Relaxed structures from a DFT study of C on In's site in free-standing monolayer InSe

They can include metastable forms and reference structures, such as a clean host or a free molecule. Learned potentials proposed many of the starting structures, and made any amorphous part.

A slab (CIn71Se72, charge +1), relaxed in HSE06:
144
Lattice="24.2335 0 0 -12.1167 20.9868 0 0 0 21" pbc="T T F"
Se 4.077 2.356 7.772
Se 20.156 2.355 7.779
Se -2.019 5.841 7.848
Se 2.019 5.842 7.845
Se -8.067 16.318 7.83
Se 8.066 16.318 7.837
Se 12.116 16.279 7.764
Se -6.048 19.816 7.833
Se 6.049 19.816 7.844
Se 8.088 2.332 7.899
Se 12.118 2.331 7.905
Se 16.147 2.331 7.906
Se 6.061 5.84 7.902
Se 10.098 5.831 7.909
Se 14.136 5.83 7.911
Se 18.172 5.838 7.907
Se -4.04 9.326 7.909
Se 0 9.33 7.89
Se 4.04 9.327 7.91
Se 8.075 9.328 7.904
Se 12.117 9.326 7.906
Se 16.158 9.327 7.904
Se -6.058 12.823 7.902
Se -2.018 12.824 7.894
Se 2.019 12.825 7.896
Se 6.059 12.824 7.906
Se 10.09 12.817 7.896
Se 14.143 12.817 7.894
Se -4.035 16.321 7.88
Se 0.001 16.322 7.893
Se 4.036 16.322 7.887
Se -2.017 19.823 7.903
Se 2.02 19.824 7.908
Se -0.001 2.211 8.097
Se -10.203 19.883 8.087
Se 10.202 19.883 8.09
In 4.089 0.051 9.049
In 10.118 17.421 9.047
In 14.116 17.421 9.044
In 20.146 0.051 9.058
In 2.089 3.515 9.056
In 6.061 3.499 9.125
In 18.173 3.499 9.133
In 22.145 3.515 9.061
In 0 6.993 9.121
In 4.031 6.992 9.148
In -8.076 14.001 9.135
In -4.034 13.993 9.145
In 0 13.992 9.15
In 8.077 14.001 9.141
In 12.117 13.989 9.118
In -6.06 17.49 9.106
In -2.018 17.485 9.146
In 2.018 17.485 9.15
In 6.06 17.49 9.116
In -4.046 20.981 9.139
In 4.046 20.982 9.148
In 12.117 0.002 9.164
In 10.105 3.5 9.161
In 14.129 3.5 9.164
In -4.031 6.993 9.151
In 8.083 7.001 9.161
In 12.117 6.996 9.165
In 16.15 7.001 9.164
In -6.06 10.493 9.163
In -2.017 10.497 9.152
In 2.016 10.497 9.153
In 6.06 10.493 9.165
In 10.096 10.487 9.158
In 14.138 10.487 9.157
In 4.035 13.993 9.15
In -12.117 20.984 9.533
C 0.002 -0.002 11.8
In 4.012 0.11 11.824
In 20.222 0.111 11.834
In 2.101 3.419 11.831
In 22.132 3.418 11.836
In 10.205 17.458 11.823
In 14.028 17.459 11.819
In 6.057 3.498 11.934
In 18.176 3.498 11.942
In 0 6.953 11.919
In -8.099 14.037 11.941
In -4.044 14 11.944
In 4.045 14 11.949
In 8.1 14.038 11.947
In 12.117 13.993 11.927
In -6.094 17.51 11.904
In -2.03 17.489 11.945
In 2.03 17.49 11.949
In 6.094 17.511 11.914
In -4.089 20.983 11.945
In 12.117 0.001 11.965
In 10.1 3.496 11.96
In 14.133 3.497 11.964
In -4.01 6.953 11.956
In 4.01 6.954 11.954
In 8.077 7 11.961
In 12.116 6.996 11.966
In 16.156 7 11.964
In -6.059 10.493 11.964
In -2.014 10.484 11.951
In 2.015 10.484 11.952
In 6.059 10.493 11.966
In 10.094 10.493 11.958
In 14.139 10.493 11.957
In 0 13.991 11.951
In 4.09 20.983 11.954
Se 0.001 1.806 12.713
Se -10.548 20.08 12.711
Se 10.551 20.081 12.711
Se 4.035 2.328 13.227
Se 8.06 2.327 13.195
Se 12.115 2.33 13.221
Se 16.171 2.327 13.202
Se 20.198 2.33 13.236
Se -1.972 5.702 13.172
Se 1.972 5.701 13.17
Se 6.046 5.817 13.198
Se 10.092 5.827 13.216
Se 14.14 5.828 13.218
Se 18.186 5.819 13.203
Se -4.027 9.297 13.198
Se 0 9.278 13.189
Se 4.027 9.296 13.198
Se 8.077 9.33 13.22
Se 12.117 9.336 13.214
Se 16.157 9.331 13.22
Se -2.026 12.823 13.2
Se 2.025 12.823 13.202
Se 10.103 12.844 13.192
Se 14.132 12.845 13.19
Se -6.081 12.854 13.191
Se 6.081 12.853 13.195
Se -4.083 16.349 13.179
Se -0.001 16.33 13.199
Se 4.082 16.348 13.186
Se 12.118 16.329 13.219
Se -8.164 16.429 13.155
Se 8.166 16.429 13.162
Se -6.192 19.842 13.158
Se -2.055 19.826 13.193
Se 2.052 19.826 13.197
Se 6.192 19.843 13.168

A slab (CIn71Se72, charge -1), relaxed in r2SCAN+rVV10:
144
Lattice="24.0428 0 0 -12.0214 20.8217 0 0 0 21" pbc="T T F"
Se 12.021 16.15 7.744
Se 3.97 2.367 7.802
Se 20.075 2.367 7.802
Se 8.007 9.237 7.839
Se 12.022 9.232 7.838
Se 16.037 9.238 7.839
Se -6.007 12.713 7.841
Se -2.002 12.729 7.848
Se 2.002 12.728 7.849
Se 6.007 12.713 7.841
Se 10.01 12.7 7.832
Se 14.032 12.701 7.832
Se -8.01 16.169 7.769
Se -4.012 16.2 7.837
Se 0 16.201 7.839
Se 4.013 16.199 7.838
Se 8.006 16.166 7.769
Se -6.019 19.661 7.801
Se 6.022 19.659 7.803
Se 7.998 2.31 7.859
Se 12.023 2.309 7.855
Se 16.048 2.31 7.858
Se -1.976 5.766 7.875
Se 1.977 5.766 7.875
Se 5.994 5.782 7.865
Se 10.012 5.77 7.851
Se 14.033 5.77 7.852
Se 18.051 5.783 7.864
Se -3.996 9.248 7.857
Se 0 9.248 7.88
Se 3.997 9.247 7.856
Se -10.102 19.678 7.938
Se -2.01 19.674 7.856
Se 2.012 19.674 7.856
Se 10.105 19.678 7.94
Se 0.001 2.163 8.194
In 3.988 0.035 9.03
In 20.057 0.035 9.031
In 5.971 3.455 9.124
In 10.009 3.456 9.127
In 14.037 3.456 9.127
In 18.074 3.456 9.124
In -3.976 6.93 9.139
In 3.977 6.93 9.139
In 8.004 6.93 9.125
In 12.023 6.923 9.121
In 16.041 6.93 9.125
In -6.007 10.402 9.119
In -2.003 10.418 9.136
In 2.004 10.417 9.136
In 6.007 10.401 9.119
In 10.015 10.394 9.109
In 14.029 10.394 9.109
In -8.016 13.892 9.099
In -4.012 13.887 9.114
In 0 13.89 9.12
In 4.013 13.886 9.114
In 8.015 13.889 9.103
In 12.021 13.883 9.082
In -6.051 17.347 9.083
In 6.05 17.346 9.088
In 10.031 17.302 9.059
In 14.006 17.305 9.064
In -2.01 17.352 9.114
In 2.01 17.352 9.114
In -4.041 20.809 9.119
In 0.001 20.818 9.132
In 4.044 20.809 9.119
In 0.001 6.932 9.176
In 2.034 3.487 9.251
In 22.011 3.487 9.251
In 12.024 20.672 9.552
C 12.024 19.527 11.405
In 3.864 0.094 11.793
In 20.182 0.095 11.794
In 10.107 17.312 11.817
In 13.945 17.313 11.823
In 10.005 3.449 11.911
In 14.041 3.449 11.911
In 5.956 3.452 11.913
In 18.09 3.454 11.914
In -3.977 6.947 11.926
In 3.979 6.947 11.925
In 8.003 6.927 11.908
In 12.023 6.919 11.905
In 16.042 6.928 11.908
In -6.014 10.418 11.902
In -2.008 10.437 11.92
In 2.01 10.436 11.92
In 6.016 10.418 11.902
In 10.016 10.391 11.891
In 14.03 10.392 11.891
In -8.029 13.912 11.89
In -4.023 13.905 11.898
In 0.001 13.905 11.906
In 4.024 13.905 11.899
In 8.03 13.912 11.894
In 12.023 13.867 11.87
In -6.084 17.356 11.872
In -2.017 17.361 11.896
In 2.021 17.361 11.896
In 6.09 17.354 11.876
In -4.096 20.809 11.907
In 0.002 20.816 11.918
In 4.1 20.809 11.908
In -1.925 3.473 12.029
In 1.927 3.472 12.029
In 0.001 6.952 11.967
Se -10.455 19.774 12.672
Se 10.457 19.773 12.67
Se 0.001 2.199 13.1
Se 10.02 12.705 13.149
Se 14.025 12.707 13.149
Se -6.178 19.683 13.115
Se 6.181 19.683 13.116
Se 3.992 2.301 13.23
Se 7.989 2.304 13.172
Se 12.023 2.309 13.187
Se 16.058 2.304 13.172
Se 20.053 2.302 13.231
Se 5.999 5.778 13.177
Se 10.013 5.769 13.179
Se 14.033 5.768 13.179
Se 18.046 5.78 13.178
Se 8.014 9.245 13.178
Se 12.023 9.238 13.169
Se 16.031 9.246 13.178
Se -4.014 9.279 13.187
Se 0.001 9.302 13.197
Se 4.016 9.278 13.187
Se -6.025 12.739 13.163
Se 6.026 12.737 13.164
Se -2.013 12.763 13.18
Se 2.013 12.762 13.18
Se 12.023 16.139 13.191
Se -8.046 16.202 13.184
Se -4.046 16.231 13.15
Se 0.002 16.223 13.174
Se 4.048 16.23 13.151
Se 8.054 16.202 13.184
Se -2.044 19.676 13.164
Se 2.047 19.676 13.164
Se -2.007 5.84 13.256
Se 2.009 5.84 13.256

A slab (CIn71Se72, charge -1), relaxed in r2SCAN+rVV10:
144
Lattice="24.0428 0 0 -12.0214 20.8217 0 0 0 21" pbc="T T F"
Se 12.023 16.157 7.743
Se 3.97 2.375 7.803
Se 20.075 2.375 7.803
Se 8.008 9.246 7.839
Se 12.023 9.24 7.838
Se 16.038 9.246 7.84
Se -6.005 12.721 7.841
Se -2 12.737 7.849
Se 2.003 12.737 7.849
Se 6.008 12.721 7.841
Se 10.011 12.708 7.832
Se 14.034 12.708 7.832
Se -8.006 16.176 7.77
Se -4.011 16.208 7.839
Se 0.001 16.21 7.841
Se 4.013 16.208 7.839
Se 8.008 16.176 7.769
Se -6.018 19.668 7.803
Se 6.021 19.668 7.803
Se 7.998 2.318 7.86
Se 12.022 2.317 7.856
Se 16.047 2.318 7.86
Se -1.976 5.775 7.875
Se 1.978 5.775 7.875
Se 5.994 5.791 7.866
Se 10.012 5.778 7.852
Se 14.033 5.778 7.852
Se 18.051 5.791 7.866
Se -3.995 9.256 7.857
Se 0.001 9.257 7.881
Se 3.997 9.256 7.857
Se -10.102 19.684 7.938
Se -2.01 19.683 7.858
Se 2.012 19.683 7.858
Se 10.104 19.685 7.938
Se 0.001 2.174 8.198
In 3.988 0.042 9.031
In 20.058 0.042 9.031
In 12.022 0.004 9.135
In 5.971 3.464 9.125
In 10.009 3.464 9.129
In 14.036 3.464 9.129
In 18.074 3.464 9.125
In -3.976 6.939 9.139
In 3.978 6.939 9.139
In 8.004 6.938 9.126
In 12.022 6.931 9.121
In 16.041 6.938 9.126
In -6.006 10.411 9.119
In -2.002 10.426 9.136
In 2.005 10.426 9.136
In 6.009 10.411 9.119
In 10.015 10.402 9.109
In 14.03 10.402 9.109
In -8.014 13.899 9.101
In -4.011 13.895 9.115
In 0.001 13.899 9.122
In 4.014 13.895 9.114
In 8.017 13.899 9.1
In 12.023 13.891 9.081
In 10.036 17.311 9.062
In 14.01 17.311 9.063
In -6.049 17.355 9.087
In -2.009 17.36 9.116
In 2.011 17.36 9.116
In 6.052 17.355 9.087
In -4.041 20.817 9.121
In 4.044 20.817 9.121
In 0.001 6.941 9.176
In 2.035 3.497 9.252
In 22.01 3.497 9.252
In 12.023 20.679 9.552
C 12.023 19.536 11.407
In 3.862 0.1 11.794
In 20.182 0.101 11.794
In 10.103 17.32 11.821
In 13.943 17.32 11.821
In 12.022 0.002 11.92
In 5.955 3.461 11.914
In 10.004 3.457 11.912
In 14.04 3.457 11.912
In 18.089 3.461 11.914
In 8.003 6.936 11.909
In 12.022 6.927 11.906
In 16.042 6.936 11.909
In -3.977 6.955 11.926
In 3.98 6.955 11.926
In -6.014 10.426 11.902
In -2.008 10.445 11.92
In 2.01 10.445 11.92
In 6.017 10.426 11.902
In 10.016 10.399 11.891
In 14.03 10.399 11.891
In -8.028 13.919 11.891
In -4.022 13.913 11.9
In 0.001 13.913 11.907
In 4.025 13.913 11.899
In 8.03 13.919 11.891
In 12.023 13.875 11.87
In -6.086 17.363 11.875
In -2.018 17.369 11.898
In 2.021 17.369 11.898
In 6.089 17.363 11.875
In -4.097 20.816 11.909
In 4.099 20.816 11.909
In -1.926 3.482 12.029
In 1.928 3.482 12.029
In 0.001 6.961 11.967
Se -10.455 19.78 12.674
Se 10.457 19.78 12.674
Se 0.001 2.206 13.094
Se 10.021 12.714 13.149
Se 14.025 12.714 13.149
Se -6.179 19.691 13.117
Se 6.181 19.691 13.117
Se 3.991 2.309 13.23
Se 7.988 2.312 13.174
Se 12.022 2.317 13.189
Se 16.057 2.312 13.174
Se 20.053 2.309 13.231
Se 5.999 5.787 13.178
Se 10.013 5.777 13.18
Se 14.032 5.776 13.18
Se 18.046 5.787 13.178
Se 12.022 9.246 13.17
Se -4.014 9.286 13.187
Se 0.001 9.31 13.198
Se 4.017 9.286 13.187
Se 8.014 9.253 13.178
Se 16.031 9.253 13.178
Se -6.024 12.746 13.164
Se 6.027 12.746 13.164
Se -2.012 12.771 13.181
Se 2.014 12.771 13.181
Se 12.023 16.146 13.191
Se -8.048 16.209 13.185
Se -4.046 16.239 13.152
Se 0.001 16.231 13.175
Se 4.049 16.239 13.152
Se 8.051 16.209 13.184
Se -2.045 19.684 13.166
Se 2.047 19.684 13.166
Se -2.007 5.848 13.257
Se 2.009 5.848 13.256

A slab (CIn71Se72, charge -2, net moment 1 μB), relaxed in r2SCAN+rVV10:
144
Lattice="24.0428 0 0 -12.0214 20.8217 0 0 0 21" pbc="T T F"
Se -7.972 16.166 7.523
Se 11.957 16.179 7.531
Se -9.966 19.667 7.532
Se -5.942 19.656 7.509
Se 3.96 2.338 7.621
Se 8.002 2.319 7.638
Se 12.031 2.319 7.632
Se 5.984 5.793 7.635
Se 10.01 5.785 7.627
Se 14.029 5.781 7.64
Se -3.993 9.232 7.649
Se 3.997 9.245 7.648
Se 8.002 9.248 7.629
Se 16.033 9.245 7.627
Se 12.015 9.252 7.618
Se -5.998 12.706 7.6
Se -1.982 12.701 7.628
Se 2.013 12.712 7.648
Se 6.012 12.728 7.635
Se 10.002 12.723 7.623
Se 14.024 12.72 7.597
Se -3.972 16.178 7.592
Se 0.029 16.191 7.628
Se 8.018 16.221 7.635
Se -1.964 19.67 7.621
Se 16.057 2.314 7.681
Se 1.99 5.776 7.736
Se 18.044 5.771 7.668
Se 0.004 9.215 7.676
Se 4.035 16.208 7.665
Se 2.05 19.674 7.653
Se 6.08 19.68 7.683
Se -0.034 2.252 7.775
Se 20.084 2.321 7.762
Se -1.982 5.717 7.781
Se 10.142 19.708 7.954
In 14.014 17.334 8.719
In -5.999 17.37 8.813
In -7.968 20.813 8.819
In 12.053 0.005 8.906
In 5.954 3.466 8.897
In 10.01 3.468 8.901
In 14.036 3.466 8.921
In 7.987 6.927 8.905
In 12.015 6.938 8.899
In 16.04 6.933 8.918
In -5.998 10.401 8.898
In -1.988 10.388 8.93
In 2 10.39 8.94
In 5.995 10.408 8.91
In 10.004 10.411 8.894
In 14.024 10.413 8.883
In -8.005 13.889 8.853
In -3.994 13.867 8.873
In 0.01 13.874 8.907
In 4.013 13.881 8.919
In 8.009 13.91 8.905
In 12.019 13.908 8.861
In -1.986 17.35 8.883
In 2.022 17.356 8.92
In -4.007 20.806 8.874
In 4.065 20.816 8.949
In 18.067 3.468 8.981
In -3.992 6.923 8.963
In 4.001 6.943 8.994
In 10.032 17.289 9.015
In 6.044 17.372 8.957
In 20.045 0.033 9.097
In 1.971 3.48 9.065
In 0.001 6.927 9.06
In -11.809 20.812 9.145
In -1.96 3.418 9.154
C 1.292 0.355 10.985
In 13.935 17.385 11.488
In -8.041 13.942 11.638
In 12.011 13.934 11.649
In -6.001 17.353 11.603
In -7.831 20.778 11.596
In 12.042 0.007 11.688
In 1.676 2.522 11.652
In 5.902 3.465 11.681
In 9.989 3.468 11.684
In 14.017 3.471 11.705
In 7.971 6.922 11.689
In 12.006 6.944 11.683
In 16.026 6.947 11.701
In -4.011 6.969 11.741
In -6.024 10.444 11.682
In -1.988 10.392 11.716
In 1.997 10.391 11.73
In 5.989 10.408 11.693
In 10.002 10.419 11.675
In 14.016 10.43 11.666
In -4.003 13.87 11.655
In 0.001 13.88 11.692
In 4.009 13.882 11.702
In 8.01 13.924 11.691
In -2.002 17.352 11.667
In 2.009 17.358 11.704
In 6.035 17.374 11.749
In -4.001 20.811 11.666
In 4.054 20.817 11.738
In 18.054 3.473 11.765
In 0.07 6.857 11.848
In 3.901 6.893 11.781
In 10.008 17.456 11.791
In 8.103 20.815 11.873
In -1.908 3.419 11.967
Se -10.249 19.917 12.348
Se -8.079 16.297 12.843
Se 10.235 19.776 12.807
Se 7.976 2.308 12.919
Se 12.016 9.268 12.945
Se 10.027 12.74 12.931
Se -6.044 12.779 12.928
Se 14.02 12.754 12.915
Se -4.019 16.185 12.911
Se 12.067 16.217 12.944
Se -1.988 19.664 12.941
Se 4.011 2.187 12.959
Se 11.999 2.318 12.965
Se 16 2.321 12.995
Se 2.026 5.656 12.978
Se 6.002 5.765 12.978
Se 10.006 5.786 12.954
Se 14.006 5.797 12.966
Se 18.002 5.817 13.007
Se -4.042 9.315 12.984
Se -0.004 9.275 13.017
Se 4.017 9.276 12.995
Se 8.011 9.251 12.951
Se 16.011 9.281 12.952
Se -2.012 12.736 12.957
Se 2 12.736 12.973
Se 6.021 12.729 12.962
Se -0.009 16.2 12.96
Se 4 16.193 12.977
Se 8.008 16.184 13.025
Se -5.926 19.583 12.991
Se 2.006 19.67 12.977
Se 19.975 2.332 13.107
Se -2.065 5.866 13.054
Se 5.999 19.653 13.061
Se -0.088 2.548 13.491

A slab (CIn71Se72, charge -2, net moment 1 μB), relaxed in r2SCAN+rVV10:
144
Lattice="24.0428 0 0 -12.0214 20.8217 0 0 0 21" pbc="T T F"
Se 12.023 16.152 7.742
Se 3.963 2.369 7.803
Se 20.074 2.371 7.801
Se 10.008 5.769 7.85
Se 14.03 5.769 7.85
Se 8.006 9.238 7.836
Se 12.02 9.233 7.836
Se 16.034 9.238 7.836
Se -6.009 12.712 7.841
Se -2.003 12.727 7.847
Se 2.001 12.727 7.846
Se 6.007 12.713 7.839
Se 10.009 12.702 7.829
Se 14.032 12.701 7.83
Se -8.012 16.169 7.77
Se -4.015 16.199 7.84
Se -0.002 16.201 7.84
Se 4.012 16.2 7.838
Se 8.009 16.17 7.767
Se -6.021 19.658 7.804
Se 6.017 19.658 7.8
Se 7.993 2.309 7.86
Se 12.019 2.308 7.855
Se 16.045 2.31 7.858
Se -1.978 5.762 7.877
Se 1.974 5.761 7.877
Se 5.991 5.781 7.863
Se 18.047 5.783 7.863
Se -3.998 9.246 7.854
Se -0.002 9.245 7.878
Se 3.995 9.245 7.854
Se -10.103 19.676 7.939
Se -2.014 19.674 7.859
Se 2.009 19.675 7.858
Se 10.098 19.68 7.937
Se -0.003 2.162 8.193
In 3.987 0.035 9.033
In 20.049 0.037 9.031
In 5.967 3.455 9.124
In 10.005 3.455 9.127
In 14.033 3.455 9.127
In 18.071 3.456 9.123
In -3.98 6.929 9.137
In 3.976 6.929 9.137
In 8.002 6.93 9.124
In 12.019 6.923 9.119
In 16.036 6.93 9.124
In -2.005 10.417 9.134
In 2.002 10.417 9.134
In 6.007 10.402 9.116
In 10.013 10.395 9.106
In 14.027 10.395 9.107
In 18.033 10.401 9.117
In -8.017 13.891 9.101
In -4.013 13.885 9.115
In -0.001 13.889 9.12
In 4.011 13.886 9.113
In 8.015 13.892 9.099
In 12.02 13.884 9.079
In -6.053 17.345 9.088
In 6.05 17.347 9.086
In 10.036 17.305 9.062
In 14.006 17.305 9.069
In -2.011 17.352 9.117
In 2.009 17.352 9.116
In -4.045 20.808 9.126
In -0.002 20.817 9.137
In 4.041 20.808 9.123
In -0.002 6.931 9.176
In 2.029 3.483 9.255
In 22.009 3.484 9.254
In 12.019 20.668 9.547
C 12.019 19.538 11.406
In 3.864 0.087 11.799
In 20.174 0.09 11.797
In 10.095 17.316 11.821
In 13.951 17.311 11.829
In 10.001 3.449 11.915
In 14.037 3.449 11.914
In 5.953 3.454 11.917
In 18.085 3.455 11.916
In -3.982 6.944 11.926
In 3.978 6.945 11.927
In 8.001 6.928 11.91
In 12.019 6.919 11.908
In 16.038 6.928 11.91
In -2.01 10.434 11.921
In 2.008 10.435 11.921
In 6.014 10.417 11.902
In 10.014 10.393 11.891
In 14.026 10.393 11.892
In 18.027 10.415 11.903
In -8.028 13.909 11.895
In -4.024 13.903 11.903
In 0 13.903 11.909
In 4.023 13.904 11.9
In 8.029 13.912 11.893
In 12.021 13.873 11.87
In -6.086 17.354 11.88
In -2.02 17.36 11.903
In 2.019 17.361 11.902
In 6.086 17.355 11.878
In -4.099 20.803 11.918
In -0.002 20.812 11.928
In 4.096 20.804 11.916
In -1.927 3.467 12.034
In 1.923 3.468 12.035
In -0.001 6.95 11.97
Se -10.459 19.774 12.669
Se 10.453 19.777 12.666
Se -0.002 2.204 13.122
Se 10.02 12.708 13.149
Se -6.183 19.679 13.126
Se 6.179 19.68 13.124
Se 3.989 2.3 13.233
Se 7.984 2.304 13.176
Se 12.02 2.31 13.191
Se 16.055 2.304 13.175
Se 20.048 2.301 13.232
Se 5.997 5.78 13.182
Se 10.01 5.77 13.183
Se 14.029 5.77 13.183
Se 18.042 5.781 13.181
Se 8.012 9.247 13.179
Se 12.02 9.239 13.171
Se 16.027 9.247 13.18
Se -4.016 9.274 13.189
Se -0.001 9.299 13.2
Se 4.015 9.276 13.188
Se -6.026 12.734 13.167
Se 6.026 12.736 13.164
Se 14.021 12.708 13.15
Se -2.013 12.758 13.184
Se 2.013 12.759 13.183
Se 12.019 16.146 13.19
Se -8.045 16.196 13.194
Se -4.047 16.228 13.157
Se 0 16.22 13.178
Se 4.047 16.229 13.155
Se 8.048 16.201 13.188
Se -2.047 19.673 13.175
Se 2.045 19.673 13.173
Se -2.011 5.836 13.257
Se 2.008 5.837 13.258

A slab (CIn71Se72, charge +1), relaxed in HSE06:
144
Lattice="24.2335 0 0 -12.1167 20.9868 0 0 0 21" pbc="T T F"
Se 4.078 2.348 7.771
Se 20.155 2.349 7.771
Se -2.019 5.837 7.842
Se 2.02 5.837 7.842
Se -8.066 16.31 7.841
Se 8.066 16.31 7.84
Se 12.117 16.271 7.77
Se -6.047 19.809 7.842
Se 6.046 19.808 7.841
Se 8.089 2.324 7.906
Se 12.117 2.323 7.914
Se 16.144 2.324 7.906
Se 6.063 5.833 7.907
Se 10.099 5.824 7.918
Se 14.135 5.824 7.918
Se 18.171 5.833 7.908
Se -4.041 9.321 7.916
Se 0 9.325 7.897
Se 4.041 9.321 7.916
Se 8.076 9.322 7.914
Se 12.117 9.319 7.918
Se 16.157 9.321 7.914
Se -6.059 12.816 7.915
Se -2.019 12.819 7.906
Se 2.018 12.819 7.906
Se 6.059 12.816 7.915
Se 10.09 12.809 7.905
Se 14.143 12.809 7.905
Se -4.035 16.314 7.894
Se 0 16.315 7.906
Se 4.034 16.314 7.894
Se -2.018 19.816 7.915
Se 2.018 19.815 7.915
Se 0 2.204 8.091
Se -10.203 19.876 8.088
Se 10.202 19.875 8.083
In 20.146 0.044 9.05
In 10.117 17.415 9.049
In 4.087 0.045 9.05
In 2.089 3.509 9.05
In 6.061 3.492 9.128
In 18.173 3.491 9.129
In 22.144 3.509 9.051
In 0 6.985 9.12
In 4.03 6.985 9.15
In -8.077 13.994 9.148
In 8.077 13.994 9.148
In 12.117 13.982 9.127
In 14.116 17.414 9.051
In -6.061 17.484 9.117
In 6.061 17.484 9.117
In -4.046 20.975 9.149
In 4.046 20.975 9.149
In 10.105 3.493 9.169
In 14.129 3.493 9.17
In -4.03 6.985 9.15
In 8.083 6.994 9.169
In 12.117 6.989 9.175
In 16.15 6.994 9.17
In -2.017 10.49 9.161
In 2.017 10.49 9.161
In 6.061 10.486 9.174
In 10.096 10.48 9.169
In 14.138 10.48 9.169
In 18.173 10.486 9.173
In -4.035 13.986 9.159
In 0 13.984 9.163
In 4.035 13.986 9.16
In -2.019 17.478 9.16
In 2.018 17.478 9.16
In 0 20.982 9.174
In 12.115 20.979 9.529
In 4.011 0.102 11.826
In 20.222 0.103 11.825
In 2.101 3.413 11.825
In 22.132 3.413 11.826
In 10.206 17.451 11.824
In 14.028 17.451 11.826
C 12.117 20.979 11.796
In 6.058 3.49 11.937
In 18.175 3.49 11.938
In 0 6.948 11.917
In 12.117 13.984 11.936
In -6.094 17.503 11.915
In 6.094 17.503 11.915
In 10.101 3.489 11.969
In 14.133 3.489 11.969
In -4.01 6.947 11.956
In 4.01 6.947 11.955
In 8.078 6.993 11.969
In 12.117 6.989 11.977
In 16.156 6.993 11.969
In -2.015 10.478 11.96
In 2.015 10.478 11.96
In 6.059 10.487 11.975
In 10.094 10.485 11.968
In 14.14 10.485 11.968
In 18.175 10.487 11.975
In -8.099 14.03 11.954
In -4.044 13.993 11.959
In 0 13.984 11.964
In 4.044 13.994 11.959
In 8.1 14.031 11.954
In -2.03 17.482 11.959
In 2.03 17.482 11.959
In -4.089 20.976 11.954
In 0 20.98 11.975
In 4.089 20.976 11.955
Se 0 1.802 12.708
Se -10.55 20.075 12.709
Se 10.549 20.074 12.708
Se 4.033 2.322 13.225
Se 8.06 2.32 13.202
Se 12.117 2.323 13.23
Se 16.174 2.32 13.203
Se 20.2 2.322 13.227
Se -1.971 5.694 13.167
Se 1.971 5.694 13.166
Se 6.045 5.809 13.201
Se 10.092 5.82 13.225
Se 14.142 5.82 13.225
Se 18.189 5.809 13.202
Se -4.026 9.287 13.204
Se 0 9.27 13.194
Se 4.027 9.287 13.204
Se 8.076 9.322 13.23
Se 12.117 9.328 13.224
Se 16.157 9.322 13.23
Se -6.081 12.846 13.204
Se -2.026 12.815 13.213
Se 2.026 12.815 13.213
Se 6.081 12.846 13.204
Se 10.102 12.837 13.201
Se 14.131 12.837 13.201
Se -4.083 16.342 13.193
Se 0 16.323 13.212
Se 4.084 16.342 13.194
Se 12.117 16.322 13.225
Se -8.165 16.422 13.165
Se 8.166 16.422 13.165
Se -6.195 19.837 13.165
Se -2.055 19.82 13.204
Se 2.055 19.819 13.204
Se 6.194 19.837 13.166
